Relaxed point defects in Zn3AsICl2 (Pm)

Each is one defect in a periodic cell, named by the atoms that it adds and removes. Nearby atoms may have rearranged, and its site needn't be the most stable one. Unless it was free, the lattice is the bulk crystal's, which may come from another functional.

One Cl vacancy (As8Cl15I8Zn24, charge +1), relaxed in r2SCAN+rVV10:
55
Lattice="-6.2293 8.1947 -6.6723 -6.2293 -8.1947 -6.6723 -7.186 8.1947 6.8798" pbc="T T T"
Zn -10.887 0.035 -9.957
Zn -10.888 4.075 -9.955
As -10.808 -0.037 -7.599
As -10.816 4.138 -7.597
Cl -7.508 -6.153 -7.35
Cl -7.506 -2.224 -7.34
Cl -7.517 6.311 -7.339
Cl -14.231 2.043 -7.184
Cl -14.178 6.155 -7.243
Zn -9.942 -2.074 -6.794
Zn -16.548 6.152 -6.797
Zn -9.958 6.176 -6.786
Zn -10.282 2.05 -6.746
Zn -12.97 4.104 -6.625
Cl -6.652 -0.015 -4.508
Cl -6.65 4.122 -4.506
Cl -6.634 -4.151 -4.438
Cl -13.352 4.112 -4.355
Cl -6.636 8.258 -4.436
Cl -13.371 8.169 -4.337
I -9.853 -2.039 -4.09
I -9.868 2.054 -4.107
I -9.856 6.145 -4.083
I -9.904 10.248 -4.092
I -16.593 6.148 -4.009
I -16.532 10.249 -3.974
Zn -4.695 -0.006 -3.256
Zn -4.691 4.115 -3.255
Zn -11.403 8.183 -3.18
Zn -11.4 12.317 -3.181
Zn -11.41 0.002 -3.147
Zn -11.412 4.1 -3.145
As -4.615 0.004 -0.905
As -4.606 4.095 -0.904
As -11.279 0.004 -0.794
As -11.273 4.089 -0.791
As -11.278 8.206 -0.824
As -11.275 12.291 -0.825
Cl -7.948 2.054 -0.556
Cl -7.954 6.137 -0.568
Zn -3.714 2.046 -0.177
Zn -10.33 2.043 -0.097
Zn -10.326 6.147 -0.124
Zn -6.73 8.177 0.043
Zn -10.439 10.248 0.008
Zn -6.733 0.014 0.078
Zn -6.724 4.091 0.077
Zn -13.402 0.114 0.186
Zn -13.398 3.96 0.184
Zn -13.23 7.628 0.268
Zn -13.226 12.859 0.268
Cl -7.137 4.133 2.333
Cl -7.118 8.189 2.313
I -10.362 6.154 2.668
I -10.366 10.247 2.702

One Cl vacancy (As8Cl15I8Zn24, charge -1), relaxed in r2SCAN+rVV10:
55
Lattice="-6.2293 8.1947 -6.6723 -6.2293 -8.1947 -6.6723 -7.186 8.1947 6.8798" pbc="T T T"
Zn -10.881 0 -9.923
Zn -10.89 4.111 -9.926
As -10.81 -0.004 -7.564
As -10.821 4.105 -7.572
Cl -7.478 -6.171 -7.336
Cl -7.493 -2.099 -7.305
Cl -7.485 2.109 -7.308
Cl -7.477 6.172 -7.343
Cl -14.226 1.996 -7.2
Cl -14.138 6.115 -7.046
Zn -9.9 -2.067 -6.863
Zn -9.889 2.059 -6.875
Zn -16.503 6.133 -6.765
Zn -9.918 6.173 -6.831
Zn -12.961 4.095 -6.595
Zn -12.674 8.202 -5.798
Cl -6.617 -4.142 -4.457
Cl -6.688 -0.002 -4.473
Cl -6.619 4.146 -4.457
Cl -6.607 8.192 -4.457
Cl -13.325 3.961 -4.315
I -9.821 -2.042 -4.092
I -9.825 2.035 -4.1
I -9.856 6.12 -4.099
I -9.851 10.27 -4.105
I -16.53 6.147 -3.973
I -16.53 10.244 -3.971
Zn -12.083 8.194 -3.485
Zn -4.663 4.087 -3.254
Zn -4.765 0.002 -3.178
Zn -11.333 4.099 -3.168
Zn -11.331 12.285 -3.168
Zn -11.343 -0.003 -3.144
As -11.455 8.188 -1.104
As -4.595 4.081 -0.899
As -11.233 -0.008 -0.784
As -4.712 -0.006 -0.833
As -11.285 4.065 -0.806
As -11.284 12.316 -0.808
Cl -8 6.188 -0.531
Cl -7.912 2.069 -0.369
Zn -10.471 6.207 -0.256
Zn -10.472 10.173 -0.268
Zn -3.697 2.012 -0.159
Zn -10.284 2.048 -0.091
Zn -13.384 -0.003 0.149
Zn -13.424 4.06 0.148
Zn -6.736 4.094 0.075
Zn -6.728 8.188 0.065
Zn -13.419 12.343 0.149
Zn -13.398 8.2 0.184
Cl -7.093 4.232 2.356
Cl -7.087 8.195 2.35
I -10.453 6.2 2.595
I -10.456 10.192 2.588

One I vacancy (As8Cl16I7Zn24, charge +1), relaxed in r2SCAN+rVV10:
55
Lattice="-6.2293 8.1947 -6.6723 -6.2293 -8.1947 -6.6723 -7.186 8.1947 6.8798" pbc="T T T"
Zn -11.188 -0.434 -9.785
As -10.82 -0.034 -7.529
As -10.818 4.125 -7.533
Cl -7.488 -6.14 -7.343
Cl -7.469 -2.082 -7.296
Cl -7.474 2.05 -7.334
Cl -7.462 6.182 -7.296
Cl -14.179 2.048 -7.187
Cl -14.176 6.114 -7.209
Zn -9.844 2.045 -7.027
Zn -9.859 -2.076 -6.807
Zn -16.561 6.12 -6.791
Zn -9.855 6.168 -6.821
Zn -6.234 -0.019 -6.675
Zn -12.927 8.148 -6.569
Zn -12.948 0.03 -6.531
Zn -12.951 4.072 -6.544
Cl -6.644 -4.214 -4.463
Cl -6.643 8.319 -4.47
Cl -6.645 -0.025 -4.42
Cl -6.64 4.127 -4.432
Cl -13.376 4.121 -4.297
Cl -13.393 8.208 -4.331
I -9.928 2.05 -4.185
I -9.856 -2.064 -4.077
I -9.85 6.163 -4.086
I -9.904 10.242 -4.098
I -16.587 6.188 -4
Zn -11.387 -0.021 -3.156
Zn -4.67 0.042 -3.248
Zn -11.383 4.124 -3.155
Zn -4.673 4.063 -3.248
Zn -11.422 8.194 -3.155
Zn -11.422 12.292 -3.159
Zn -4.952 -3.661 -3.115
As -4.585 -0.011 -0.897
As -4.578 4.101 -0.896
As -11.271 -0.024 -0.787
As -11.271 4.118 -0.784
As -11.306 8.197 -0.799
As -11.296 12.287 -0.805
Cl -7.907 2.041 -0.562
Zn -10.253 2.047 -0.492
Cl -7.937 6.175 -0.53
Zn -3.696 2.042 -0.175
Zn -10.327 6.171 -0.125
Zn -10.376 10.241 -0.096
Zn -13.426 0.044 0.12
Zn -13.425 4.067 0.129
Zn -6.695 4.126 0.097
Zn -13.407 12.314 0.191
Cl -7.163 4.083 2.335
Cl -7.152 8.179 2.385
I -10.359 6.112 2.667
I -10.345 10.251 2.675

One I vacancy (As8Cl16I7Zn24, charge -1), relaxed in r2SCAN+rVV10:
55
Lattice="-6.2293 8.1947 -6.6723 -6.2293 -8.1947 -6.6723 -7.186 8.1947 6.8798" pbc="T T T"
Zn -10.771 0.794 -10.2
Zn -10.783 3.281 -10.209
As -10.804 0.075 -7.795
As -10.805 4.016 -7.804
Cl -7.502 -6.139 -7.366
Cl -7.516 -2.03 -7.331
Cl -7.475 2.039 -7.317
Cl -7.51 6.113 -7.332
Cl -14.207 2.035 -7.219
Cl -14.189 6.15 -7.155
Zn -9.966 -1.982 -7.008
Zn -9.962 6.072 -7.013
Zn -9.956 2.049 -6.806
Zn -6.286 -4.064 -6.65
Zn -12.857 0.035 -6.66
Zn -12.852 4.034 -6.658
Zn -16.595 6.157 -6.667
Zn -6.298 8.164 -6.655
Cl -6.624 -0.024 -4.461
Cl -6.623 4.135 -4.459
Cl -6.679 -4.105 -4.429
Cl -13.243 4.034 -4.367
Cl -6.682 8.199 -4.433
Cl -13.349 8.203 -4.288
I -9.919 -1.997 -4.143
I -9.928 6.095 -4.147
I -9.889 10.25 -4.113
I -9.776 2.048 -4.046
I -16.632 6.314 -3.98
Zn -4.658 -0.095 -3.261
Zn -4.656 4.199 -3.262
Zn -11.34 0.067 -3.069
Zn -11.335 4.035 -3.067
Zn -11.355 8.173 -3.145
Zn -11.357 12.324 -3.137
As -4.627 0 -0.897
As -4.633 4.098 -0.899
As -11.276 8.18 -0.788
As -11.275 12.314 -0.779
As -11.321 0.017 -0.694
As -11.313 4.089 -0.693
Cl -7.965 6.135 -0.485
Cl -8.092 2.055 -0.31
Zn -3.656 2.054 -0.233
Zn -10.384 10.244 -0.079
Zn -10.372 6.15 0.008
Zn -6.76 0.023 0.098
Zn -6.755 4.076 0.117
Zn -13.425 8.195 0.15
Zn -13.429 12.271 0.148
Zn -10.629 2.052 0.313
Cl -7.019 8.263 2.306
Cl -7.124 4.1 2.398
I -10.394 6.001 2.687
I -10.384 10.247 2.68

One As vacancy (As7Cl16I8Zn24, charge -3), relaxed in r2SCAN+rVV10:
55
Lattice="-6.2293 8.1947 -6.6723 -6.2293 -8.1947 -6.6723 -7.186 8.1947 6.8798" pbc="T T T"
Zn -12.408 -0.046 -13.286
Zn -10.868 3.937 -9.859
Zn -11.847 -0.525 -9.062
Zn -9.98 -1.073 -7.55
As -10.691 3.806 -7.497
Cl -7.381 -2.001 -7.355
Cl -14.344 2.487 -7.354
Cl -7.47 -6.038 -7.341
Cl -7.409 1.977 -7.295
Cl -7.485 6.067 -7.338
Cl -14.128 6.214 -7.25
Zn -9.9 6.005 -6.94
Zn -12.613 0.418 -6.791
Zn -10.314 1.31 -6.826
Zn -6.262 -4.03 -6.681
Zn -6.293 3.996 -6.719
Zn -12.864 4.168 -6.652
Zn -16.635 6.123 -6.724
Cl -6.559 -0.057 -4.451
Cl -6.901 8.223 -4.528
Cl -6.617 -4.018 -4.389
Cl -6.602 4.079 -4.424
Cl -13.254 4.13 -4.348
Cl -13.255 8.179 -4.332
I -10.027 -2.002 -4.175
I -16.471 6.07 -4.101
I -9.885 6.102 -4.117
I -9.904 10.284 -4.144
I -9.831 2.023 -3.993
I -16.684 10.089 -3.962
Zn -11.498 0.001 -3.155
Zn -4.616 -0.04 -3.233
Zn -4.631 4.208 -3.188
Zn -11.33 4.033 -3.101
Zn -11.288 8.198 -3.123
As -4.495 0.003 -0.869
As -11.299 -0.007 -0.8
As -4.434 4.428 -0.841
As -11.17 8.179 -0.763
As -11.373 12.317 -0.833
As -11.306 4.071 -0.742
Cl -8.017 5.878 -0.592
Cl -7.923 1.997 -0.52
Zn -3.674 2.218 -0.322
Zn -10.294 6.089 -0.074
Zn -10.395 10.309 -0.109
Zn -6.671 0.026 0.042
Zn -10.419 2.027 0.044
Zn -6.605 4.118 0.027
Zn -13.358 8.196 0.115
Cl -7.124 3.95 2.296
Cl -7.183 8.267 2.332
I -10.323 6.075 2.712
I -10.377 10.235 2.671
Zn -5.168 4.157 3.486

One As vacancy (As7Cl16I8Zn24, charge +1), loosely relaxed in r2SCAN+rVV10:
55
Lattice="-6.2293 8.1947 -6.6723 -6.2293 -8.1947 -6.6723 -7.186 8.1947 6.8798" pbc="T T T"
Zn -10.867 4.09 -9.965
Zn -11.283 -0.009 -9.606
As -10.974 4.113 -7.594
Zn -12.274 -0.054 -7.394
Cl -14.224 2.197 -7.381
Cl -7.56 -6.106 -7.313
Cl -7.514 -2.013 -7.316
Cl -7.514 2.014 -7.32
Cl -7.568 6.094 -7.322
Cl -14.263 6.169 -7.094
Zn -9.984 6.143 -6.828
Zn -16.69 6.196 -6.776
Zn -6.227 -4.205 -6.661
Zn -9.603 -2.579 -6.562
Zn -9.605 2.576 -6.562
Zn -13.095 4.06 -6.56
Zn -12.987 8.198 -6.544
Cl -12.801 0.003 -5.106
Cl -6.797 8.187 -4.511
Cl -6.653 -4.079 -4.419
Cl -6.625 0.001 -4.408
Cl -6.648 4.091 -4.431
Cl -13.359 4.015 -4.281
Cl -13.392 8.2 -4.281
I -9.935 6.134 -4.096
I -9.936 10.254 -4.102
I -9.731 -2.067 -4.024
I -9.724 2.062 -4.016
I -16.78 6.267 -3.916
I -16.783 10.118 -3.913
Zn -11.407 0.001 -3.298
Zn -4.637 4.106 -3.302
Zn -4.643 0 -3.237
Zn -11.412 4.116 -3.096
Zn -11.429 8.194 -3.121
Zn -11.416 12.27 -3.103
As -11.422 0.003 -0.927
As -4.642 0.004 -0.882
As -4.732 4.086 -0.931
As -11.253 8.198 -0.773
As -11.295 12.288 -0.753
As -11.299 4.107 -0.743
Cl -7.989 6.009 -0.708
Cl -8.035 2.033 -0.43
Zn -3.744 2.06 -0.162
Zn -0.095 -0.021 -0.064
Zn -10.461 2.006 -0.098
Zn -10.301 6.148 -0.092
Zn -10.297 10.249 -0.099
Zn -6.856 4.128 0.091
Zn -13.406 12.393 0.205
Zn -13.344 8.2 0.252
Cl -7.127 4.175 2.37
I -10.312 6.149 2.694
I -10.32 10.244 2.689

One As vacancy (As7Cl16I8Zn24, charge -1), relaxed in r2SCAN+rVV10:
55
Lattice="-6.2293 8.1947 -6.6723 -6.2293 -8.1947 -6.6723 -7.186 8.1947 6.8798" pbc="T T T"
Zn -12.438 -0.004 -13.122
Cl -12.592 0.003 -10.833
Zn -10.938 4.092 -9.939
Zn -10.425 0 -9.688
As -10.832 3.789 -7.593
Zn -10.734 -1.3 -7.485
Zn -10.76 1.289 -7.481
Cl -7.53 -1.944 -7.326
Cl -7.523 1.95 -7.322
Cl -14.168 6.163 -7.276
Cl -7.466 -6.138 -7.195
Cl -14.188 2.113 -7.175
Cl -7.476 6.129 -7.195
Zn -9.876 5.984 -6.905
Zn -12.982 4.087 -6.655
Zn -16.599 6.108 -6.749
Zn -12.406 -0.017 -6.031
Cl -6.656 -3.999 -4.463
Cl -6.651 4.012 -4.46
Cl -6.6 0.003 -4.448
Cl -13.327 4.195 -4.368
Cl -13.308 8.197 -4.372
I -10.016 -1.975 -4.167
I -10.016 1.98 -4.171
I -9.853 6.121 -4.141
I -9.849 10.269 -4.133
I -16.438 6.07 -4.026
I -16.443 10.321 -4.024
Zn -4.659 0.006 -3.257
Zn -4.7 4.103 -3.267
Zn -11.374 4.04 -3.168
Zn -11.348 8.197 -3.153
Zn -11.408 0.003 -2.97
As -4.514 0 -0.891
As -4.591 4.397 -0.919
As -11.332 4.096 -0.811
As -11.258 8.19 -0.796
As -11.326 12.281 -0.817
As -11.304 -0.005 -0.638
Cl -7.939 2.033 -0.603
Cl -7.969 6.081 -0.507
Zn -3.633 2.2 -0.222
Zn -10.316 6.126 -0.158
Zn -10.306 10.252 -0.167
Zn -10.374 2.075 -0.068
Zn -6.677 -0.001 0.034
Zn -6.751 4.114 0.001
Zn -13.469 4.311 0.138
Zn -13.433 8.197 0.111
Zn -13.46 12.082 0.143
Cl -7.093 4.005 2.291
Cl -7.254 8.189 2.643
I -10.37 6.127 2.682
I -10.358 10.263 2.677
Zn -5.146 4.161 3.499

One Zn vacancy (As8Cl16I8Zn23, charge -2), relaxed in r2SCAN+rVV10:
55
Lattice="-6.2293 8.1947 -6.6723 -6.2293 -8.1947 -6.6723 -7.186 8.1947 6.8798" pbc="T T T"
Zn -12.396 0.002 -13.198
Zn -10.873 3.988 -9.921
As -10.957 -0.003 -8.035
As -10.823 4.073 -7.551
Cl -7.473 -5.999 -7.386
Cl -7.486 5.99 -7.384
Cl -7.514 -1.998 -7.293
Cl -7.507 1.98 -7.287
Cl -14.21 2.158 -7.175
Cl -14.201 6.196 -7.204
Zn -10.094 -1.89 -6.946
Zn -10.096 1.883 -6.942
Zn -9.841 6.106 -6.888
Zn -6.278 4.019 -6.719
Zn -12.971 4.137 -6.617
Zn -16.668 6.135 -6.627
Zn -12.699 -0.005 -6.535
Cl -6.941 8.196 -4.528
Cl -6.621 -4.011 -4.442
Cl -6.603 0.001 -4.427
Cl -6.624 4.01 -4.435
Cl -13.328 4.141 -4.325
Cl -13.28 8.195 -4.333
I -9.909 -2.016 -4.113
I -9.908 2.018 -4.109
I -9.852 6.11 -4.089
I -9.86 10.274 -4.094
I -16.588 6.165 -3.998
I -16.587 10.233 -3.997
Zn -4.64 4.207 -3.253
Zn -4.632 0.002 -3.245
Zn -11.412 0 -3.097
Zn -11.365 4.098 -3.142
Zn -11.314 8.19 -3.133
Zn -11.366 12.294 -3.14
As -4.524 -0.003 -0.882
As -4.584 4.113 -0.884
As -11.31 -0.001 -0.757
As -11.305 4.096 -0.789
As -11.262 8.193 -0.773
As -11.316 12.295 -0.787
Cl -7.971 2.005 -0.528
Cl -7.976 6.04 -0.506
Zn -3.6 2.077 -0.221
Zn -10.342 6.126 -0.084
Zn -10.352 10.264 -0.085
Zn -10.439 2.059 0.044
Zn -6.679 0.002 0.057
Zn -6.732 4.066 0.051
Zn -13.452 4.172 0.154
Zn -13.428 8.18 0.152
Cl -7.095 4.06 2.343
Cl -7.126 8.197 2.327
I -10.346 6.144 2.689
I -10.344 10.248 2.685

One interstitial Cl atom (As8Cl17I8Zn24, charge +1), relaxed in r2SCAN+rVV10:
57
Lattice="-6.2293 8.1947 -6.6723 -6.2293 -8.1947 -6.6723 -7.186 8.1947 6.8798" pbc="T T T"
Zn -10.905 -0.001 -10
Zn -10.898 4.049 -9.958
As -10.842 0.001 -7.647
As -10.798 4.08 -7.611
Cl -14.235 6.082 -7.524
Cl -7.455 -6.12 -7.336
Cl -14.208 2.07 -7.273
Cl -7.462 6.123 -7.337
Cl -7.497 -1.933 -7.1
Cl -7.479 1.937 -7.105
Zn -9.947 -2.025 -6.877
Zn -9.935 2.024 -6.874
Zn -16.626 6.124 -6.866
Zn -9.832 6.104 -6.923
Zn -6.27 -4.051 -6.657
Zn -6.263 4.063 -6.656
Zn -12.951 4.162 -6.703
Zn -6.38 0.001 -6.18
Cl -13.527 8.189 -4.888
Cl -6.672 8.197 -4.462
Cl -6.664 -4.097 -4.408
Cl -6.666 4.092 -4.409
Cl -13.398 4.26 -4.45
Zn -11.362 8.191 -4.21
I -10.004 -2.054 -4.148
I -10.002 2.057 -4.144
I -9.814 6.117 -4.109
I -16.592 6.151 -4.084
I -16.587 10.234 -4.082
I -9.827 10.268 -4.104
Cl -6.731 -0.004 -3.96
Zn -4.667 4.144 -3.291
Zn -11.496 0 -3.188
Zn -4.532 -0.004 -3.189
Zn -11.49 4.123 -3.21
Zn -11.495 12.276 -3.217
Cl -12.418 8.156 -2.111
As -11.378 4.121 -0.857
As -4.571 4.11 -0.945
As -11.376 12.272 -0.864
As -11.323 -0.006 -0.844
As -4.505 0.002 -0.844
Cl -8.017 2.108 -0.848
Cl -7.981 6.126 -0.6
Zn -6.824 0.011 -0.453
Zn -3.596 2.095 -0.253
Zn -10.414 2.066 -0.192
Zn -6.728 4.043 -0.05
As -11.314 8.19 -0.135
Zn -10.301 10.354 -0.073
Zn -10.3 6.029 -0.041
Zn -6.723 8.197 0.017
Cl -7.169 3.944 2.207
Cl -7.201 8.196 2.256
I -10.291 6.104 2.723
I -10.298 10.277 2.705
Zn -7.196 8.188 6.849

One interstitial Cl atom (As8Cl17I8Zn24, charge -1), relaxed in r2SCAN+rVV10:
57
Lattice="-6.2293 8.1947 -6.6723 -6.2293 -8.1947 -6.6723 -7.186 8.1947 6.8798" pbc="T T T"
Zn -10.847 0.066 -10.038
As -10.806 -0.002 -7.667
As -10.806 4.071 -7.597
Cl -7.487 -6.227 -7.545
Cl -7.474 2.141 -7.536
Cl -7.484 6.149 -7.441
Cl -14.155 2.072 -7.248
Cl -7.412 -2.047 -7.102
Zn -9.867 -2.047 -6.969
Zn -9.849 2.027 -6.964
Cl -14.213 6.148 -6.89
Zn -9.912 6.141 -6.918
Zn -16.646 6.142 -6.772
Zn -12.917 0.023 -6.645
Zn -12.897 4.098 -6.533
Zn -12.893 8.184 -6.516
Cl -6.474 -4.924 -4.672
Cl -6.477 0.8 -4.661
Cl -6.613 4.256 -4.524
Cl -6.608 8.036 -4.527
Cl -13.278 4.036 -4.268
Cl -13.286 8.269 -4.256
I -10.041 -2.041 -4.207
I -9.821 2.043 -4.173
I -9.827 10.258 -4.184
I -9.818 6.153 -4.145
I -16.544 6.16 -4.013
I -16.47 10.216 -4.017
Zn -4.618 4.048 -3.371
Zn -5.122 -3.764 -3.198
Cl -6.732 -2.077 -3.224
Zn -5.159 -0.381 -3.182
Zn -11.395 0.053 -3.183
Zn -11.273 4.088 -3.177
Zn -11.274 8.22 -3.172
Zn -11.394 12.248 -3.19
As -4.584 4.107 -1
As -4.584 0.015 -0.924
As -11.272 0.019 -0.832
As -11.205 4.078 -0.833
As -11.204 8.22 -0.827
As -11.268 12.269 -0.841
Cl -7.922 2.034 -0.559
Cl -7.934 6.152 -0.536
Zn -3.637 2.072 -0.31
Zn -10.382 6.147 -0.07
Zn -10.332 2.031 -0.007
Zn -6.687 4.087 0.037
Zn -10.334 10.264 0.008
Zn -13.357 3.982 0.07
Zn -13.362 8.32 0.064
Zn -13.413 12.328 0.098
Cl -7.129 4.062 2.295
Cl -7.122 8.252 2.287
I -10.371 6.15 2.647
I -10.241 10.288 2.658
Zn -7.198 8.177 6.762

One interstitial I atom (As8Cl16I9Zn24, charge +1), loosely relaxed in r2SCAN+rVV10:
57
Lattice="-6.2293 8.1947 -6.6723 -6.2293 -8.1947 -6.6723 -7.186 8.1947 6.8798" pbc="T T T"
Zn -11.303 -0.249 -9.744
Zn -11.315 4.343 -9.737
As -10.922 -0.05 -7.464
As -10.924 4.149 -7.46
Cl -7.494 -2.023 -7.397
Cl -7.553 2.048 -7.422
Cl -7.498 6.121 -7.395
Cl -7.479 -6.151 -7.326
Cl -14.215 6.137 -7.193
Cl -14.194 2.049 -7.132
Zn -9.946 2.05 -6.998
Zn -9.869 -2.075 -6.864
Zn -9.878 6.18 -6.864
Zn -16.608 6.099 -6.75
Zn -12.918 8.126 -6.575
Zn -13.025 4.115 -6.443
Cl -6.763 -3.979 -4.524
Cl -6.737 0.117 -4.51
Cl -6.731 3.988 -4.522
Cl -6.757 8.077 -4.525
Cl -13.108 7.918 -4.318
I -9.974 2.05 -4.163
Cl -13.427 4.094 -4.216
I -9.749 -1.998 -4.107
I -9.753 6.096 -4.107
I -9.747 10.238 -4.1
I -16.601 5.793 -3.99
I -16.24 8.852 -3.963
Zn -11.391 -0.061 -3.181
Zn -4.868 0.174 -3.227
Zn -4.871 3.921 -3.226
Zn -11.392 4.163 -3.181
Zn -11.176 8.173 -3.138
Zn -11.169 12.31 -3.149
As -4.592 0.023 -0.906
As -4.595 4.084 -0.905
As -11.285 -0.051 -0.825
As -11.292 4.147 -0.825
As -11.296 8.226 -0.799
As -11.293 12.268 -0.81
Zn -10.333 2.049 -0.456
Cl -7.987 6.139 -0.517
Cl -7.94 2.038 -0.394
Zn -3.673 2.056 -0.163
Zn -10.381 6.193 -0.083
Zn -10.368 10.252 -0.056
Zn -13.442 4.103 0.09
Zn -6.691 4.138 0.103
Zn -13.456 8.22 0.105
Zn -13.452 12.264 0.089
Zn -6.801 8.17 0.213
Cl -6.878 4.374 2.357
Cl -7.193 8.206 2.446
I -10.03 3.444 2.701
I -10.374 6.496 2.677
I -10.372 10.242 2.702
Zn -7.204 8.183 6.761

One interstitial I atom (As8Cl16I9Zn24, charge -1), relaxed in r2SCAN+rVV10:
57
Lattice="-6.2293 8.1947 -6.6723 -6.2293 -8.1947 -6.6723 -7.186 8.1947 6.8798" pbc="T T T"
Zn -10.914 0.126 -10.104
As -10.915 0.066 -7.74
Cl -7.473 -6.37 -7.564
Cl -7.488 2.191 -7.575
As -10.815 4.113 -7.551
Cl -7.468 6.109 -7.518
Cl -7.458 -1.763 -7.268
Zn -9.801 -1.952 -7.236
Cl -14.148 2.165 -7.247
Zn -9.865 2.037 -7.013
Zn -9.885 6.169 -6.895
Zn -16.602 6.157 -6.796
Zn -12.957 0.053 -6.588
Cl -14.172 6.161 -6.645
Zn -12.88 4.098 -6.435
Zn -12.851 8.213 -6.433
Cl -6.282 0.979 -4.728
Cl -6.301 -5.145 -4.62
Cl -6.655 4.296 -4.553
Cl -6.653 7.938 -4.582
I -10.619 -2.032 -4.481
I -9.753 1.975 -4.197
Cl -13.207 4.016 -4.161
Cl -13.191 8.288 -4.171
I -9.761 10.31 -4.184
I -9.761 6.142 -4.12
I -16.622 6.16 -4.008
I -16.353 10.12 -4.007
I -7.24 -2.07 -3.352
Zn -4.673 4.011 -3.407
Zn -5.244 -0.339 -3.162
Zn -11.469 0.12 -3.177
Zn -11.161 4.037 -3.171
Zn -11.459 12.192 -3.163
Zn -5.203 -3.729 -3.127
Zn -11.158 8.235 -3.13
As -4.581 4.145 -1.041
As -4.579 0.022 -0.919
As -11.225 0.042 -0.842
As -11.071 4.054 -0.823
As -11.172 8.259 -0.791
As -11.24 12.276 -0.829
Cl -7.839 1.975 -0.599
Cl -7.95 6.17 -0.39
Zn -3.686 2.105 -0.304
Zn -10.174 2.001 0.018
Zn -10.487 6.173 0.031
Zn -13.397 8.383 -0.032
Zn -13.098 3.396 0.068
Zn -6.645 4.163 0.1
Zn -10.293 10.287 0.061
Zn -13.393 12.312 0.092
Zn -13.377 16.216 0.067
Cl -7.194 3.812 2.303
Cl -7.219 8.502 2.318
I -10.426 6.139 2.716
I -10.15 10.374 2.697

One interstitial Zn atom (As8Cl16I8Zn25, charge +2), loosely relaxed in r2SCAN+rVV10:
57
Lattice="-6.2293 8.1947 -6.6723 -6.2293 -8.1947 -6.6723 -7.186 8.1947 6.8798" pbc="T T T"
Zn -10.951 -0.031 -9.917
Zn -11.041 3.902 -9.874
Cl -7.352 6.14 -7.783
As -10.829 -0.013 -7.554
As -10.839 4.053 -7.551
Cl -7.498 -6.091 -7.359
Cl -7.494 -2.041 -7.355
Cl -7.506 2.008 -7.357
Cl -14.184 6.141 -7.172
Cl -14.17 1.969 -7.09
Zn -9.89 -2.051 -6.869
Zn -10.036 6.147 -6.914
Zn -9.91 2.021 -6.824
Zn -16.573 6.144 -6.583
Zn -12.944 4.129 -6.526
Zn -12.955 8.161 -6.541
Cl -6.677 -4.09 -4.471
Cl -6.677 -0.003 -4.473
Cl -6.657 4.184 -4.522
Cl -6.649 8.122 -4.519
Cl -13.394 4.078 -4.297
Cl -13.393 8.215 -4.307
I -9.906 6.146 -4.157
I -9.777 -2.048 -4.098
I -9.853 2.065 -4.1
I -9.858 10.234 -4.1
I -16.6 10.236 -3.97
I -16.55 6.146 -3.899
Zn -4.814 0.196 -3.201
Zn -11.41 4.097 -3.167
Zn -4.736 4.137 -3.241
Zn -11.411 8.195 -3.172
Zn -11.142 -0.011 -3.056
Zn -11.14 12.309 -3.058
As -4.613 0.042 -0.879
As -4.601 4.105 -0.879
As -11.319 4.061 -0.821
As -11.321 8.239 -0.824
As -11.192 -0.01 -0.72
As -11.191 12.298 -0.72
Cl -7.999 6.139 -0.471
Cl -7.947 2.124 -0.425
Zn -10.436 6.152 -0.319
Zn -3.671 2.071 -0.159
Zn -10.334 2.075 -0.052
Zn -6.758 4.119 0
Zn -6.762 8.156 -0.018
Zn -10.331 10.218 -0.04
Zn -13.444 4.156 0.143
Zn -13.447 8.16 0.14
Zn -13.312 0.277 0.176
Zn -13.315 12.026 0.174
Cl -7.09 4.283 2.514
Cl -7.088 8.005 2.514
I -10.596 6.146 2.552
I -10.381 10.255 2.711
Zn -8.119 6.145 3.488

Cl in place of one As atom (As7Cl17I8Zn24, charge +2), loosely relaxed in r2SCAN+rVV10:
56
Lattice="-6.2293 8.1947 -6.6723 -6.2293 -8.1947 -6.6723 -7.186 8.1947 6.8798" pbc="T T T"
Zn -10.776 0.016 -10.225
Cl -10.943 -0.001 -7.606
As -10.895 4.088 -7.617
Cl -7.506 -6.161 -7.293
Cl -7.537 -1.989 -7.325
Cl -14.137 1.98 -7.309
Cl -7.529 1.985 -7.335
Cl -7.505 6.171 -7.287
Cl -14.208 6.137 -7.199
Zn -9.926 6.127 -6.863
Zn -16.592 6.142 -6.764
Zn -9.765 -2.273 -6.723
Zn -9.746 2.28 -6.717
Zn -12.973 4.151 -6.554
Cl -6.656 -4.088 -4.455
Cl -6.657 4.1 -4.463
Cl -6.656 0.002 -4.429
Cl -13.368 4.02 -4.322
Cl -13.387 8.194 -4.342
Cl -6.631 8.208 -4.335
I -9.852 -2.012 -4.113
I -9.846 2.016 -4.096
I -9.894 6.145 -4.116
I -9.9 10.255 -4.108
I -16.533 6.134 -3.907
I -16.528 10.269 -3.91
Zn -4.69 -4.043 -3.3
Zn -4.689 0.005 -3.256
Zn -4.696 4.055 -3.299
Zn -11.394 4.124 -3.152
Zn -11.421 8.195 -3.171
Zn -11.399 12.282 -3.153
Zn -11.369 -0.001 -3.078
As -4.595 -0.002 -0.905
As -4.662 4.098 -0.941
As -11.283 4.104 -0.796
As -11.304 8.195 -0.821
As -11.286 12.29 -0.798
As -11.317 0.003 -0.722
Cl -7.92 6.222 -0.639
Cl -7.979 2.067 -0.525
Zn -3.693 2.057 -0.181
Zn -10.364 2.057 -0.089
Zn -10.412 6.165 -0.064
Zn -10.407 10.229 -0.08
Zn -0.067 0.008 -0.013
Zn -6.964 8.192 0.038
Zn -6.714 0.002 0.084
Zn -6.742 4.054 0.116
Zn -13.406 4.035 0.183
Zn -13.387 8.189 0.225
Zn -13.414 12.349 0.171
Cl -7.142 4.184 2.347
Cl -7.033 8.205 2.29
I -10.338 6.162 2.676
I -10.341 10.245 2.667
